Relaxed structures: P63/mmc Mg(0001) on P63/mmc Ta2AlC(0001)

1 cell of Mg(0001) on 1 of Ta2AlC(0001), with [1-210] along [11-20]; the film is strained by −2.4% and −2.4% in the plane and +1.2% along its normal. The learned potential PET-MAD placed the film on the substrate, for up to three pairs of terminations. DFT then relaxed up to 6 Å on each side of the interface, with the rest of the substrate held and the rest of the film rigid, and the same atoms of each slab alone.

The interface (Al2C2Mg5Ta4), relaxed in r2SCAN+rVV10:
13
Lattice="3.0678 0 0 -1.5339 2.6568 0 0 0 38.4" pbc="T T F"
Al 0 1.766 6.916
Ta 1.533 0.887 9.142
C 0.001 0 10.394
Ta 0 1.771 11.662
Al 1.534 0.886 13.881
Ta -0.013 1.778 16.116
C 3.065 0.001 17.386
Ta 1.538 0.882 18.618
Mg -0.007 1.774 21.062
Mg 1.538 0.88 23.64
Mg 0.012 1.76 26.209
Mg 1.548 0.874 28.833
Mg 0.012 1.76 31.478

The strained slab of P63/mmc Mg(0001) alone (Mg5), relaxed in r2SCAN+rVV10:
5
Lattice="3.0678 0 0 -1.5339 2.6568 0 0 0 24" pbc="T T F"
Mg -0.001 1.762 6.739
Mg 1.533 0.877 9.383
Mg 0.003 1.763 11.992
Mg 1.54 0.878 14.615
Mg 0.003 1.763 17.261

The interface (Al2C2Mg5Ta4), relaxed in r2SCAN+rVV10:
13
Lattice="3.0678 0 0 -1.5339 2.6568 0 0 0 38.4" pbc="T T F"
Ta 0.004 1.773 6.971
C 0.005 0 8.253
Ta 1.538 0.886 9.514
Al 0 1.771 11.721
Ta 1.546 0.879 13.945
C -1.532 2.656 15.196
Ta -0.006 1.775 16.448
Al 1.538 0.883 18.645
Mg -0.008 1.771 21.008
Mg 1.516 0.884 23.604
Mg -0.007 1.759 26.204
Mg 1.529 0.874 28.827
Mg -0.007 1.759 31.473
